Relaxed surfaces of ScOBr (R-3m)

Miller indices refer to the conventional cell with roughly a = 3.6 Å, c = 28.8 Å. A slab's termination, or an adsorbate's site, needn't be the most stable one. Unless it was free, the lattice is the bulk crystal's, which may come from another functional.

A (0001) slab (4 Br, 4 O and 4 Sc atoms), relaxed in r2SCAN+rVV10:
12
Lattice="3.5758 0 0 -1.7879 3.0967 0 0 0 30.8252" pbc="T T F"
Br 0 0 7.45
Sc 0 2.064 9.305
O 1.788 1.032 9.814
O 0 2.064 11.419
Sc 1.788 1.032 11.928
Br 0 0 13.783
Br 0 2.064 17.042
Sc 1.788 1.032 18.897
O 0 0 19.406
O 1.788 1.032 21.011
Sc 0 0 21.52
Br 0 2.064 23.375
